Orthorhombic Hf2CoNi from first principles

The starting structure is a guess, made by putting other elements into another crystal's structure, and relaxing or resizing it with learned potentials.

How was it computed?
The geometry is from r2SCAN (VASP, 450 eV cutoff) under symmetry constraints. Single-point runs followed with the hybrid HSE06 (VASP). Values from PBEsol (VASP) follow a separate relaxation.

Computing times, on virtual CPUs of a shared Intel Xeon server
Method | k-points | One run
r2SCAN (VASP) | 9×12×12 | not given
r2SCAN (GPAW) | 9×12×12 | 5.1 min on 8 CPUs
PBEsol (VASP) | 9×12×12 | not given
OFR2 (VASP) | 9×12×12 | not given
LAK (VASP) | 9×12×12 | not given
HSE06 (VASP) | 8×12×12 | not given
RPA@r2SCAN (VASP) | n/a | not given
One run is the wall time to compute the 4-atom cell from scratch, at fixed geometry with those k-points, plus any analysis of its bands, orbitals and charges, which differs between methods. HSE06 (VASP) takes its exact exchange from every second k-point along each axis. The RPA's time for a cell covers about twenty starts of its program, on the primitive cell and several k-meshes, which count as one run.

The properties listed below are for a state with no moment on Co or Ni. HSE06 tends to make a metal's bands too wide and its moments too large, so a GGA is often nearer to measurement. The density of states is a broadened average over interpolated bands, and can be 20% or more from the value at the Fermi level itself. The k-mesh alone can make changes of about 3% in the density of states, so its trend here is hardly resolved.

Where are the atoms?
The crystal is orthorhombic (Amm2). Its primitive cell in JSON:
{"lattice_angstrom": [[4.0706, 0.0, 0.0], [0.0, 1.5922, 4.8285], [0.0, -1.5922, 4.8285]], "species": ["Co", "Ni", "Hf", "Hf"], "fractional": [[0.0, 0.2726, 0.2726], [0.5, 0.4431, 0.4431], [0.0, 0.0001, 0.0001], [0.5, 0.7199, 0.7199]]}

What does the calculation predict?
Property | Method and value
Formation energy (eV/atom) | r2SCAN gives −0.417, PBEsol gives −0.490
Volume per atom (Å³) | r2SCAN gives 15.65, PBEsol gives 15.39
Density of states within 0.4 eV of E_F (states/eV per atom) | r2SCAN gives 0.72, HSE06 gives 0.52, PBEsol gives 0.74

It has no band gap in r2SCAN. It has none in HSE06 either.

What is known of its stability?
At 0 K, the machine-learned potential PET-OMat-S finds no imaginary vibration in a supercell of 64 atoms. The RPA's numerical error is about 5 meV per atom in a crystal with a clear gap and 15 in one without, or at times three times that, so it doesn't resolve smaller differences. Its formation energies count from magnetic elements whose own energies can be 0.1 to 0.2 eV per atom off. In RPA@r2SCAN (VASP), at the r2SCAN geometry, this crystal's formation energy from the elements is −0.385 eV/atom.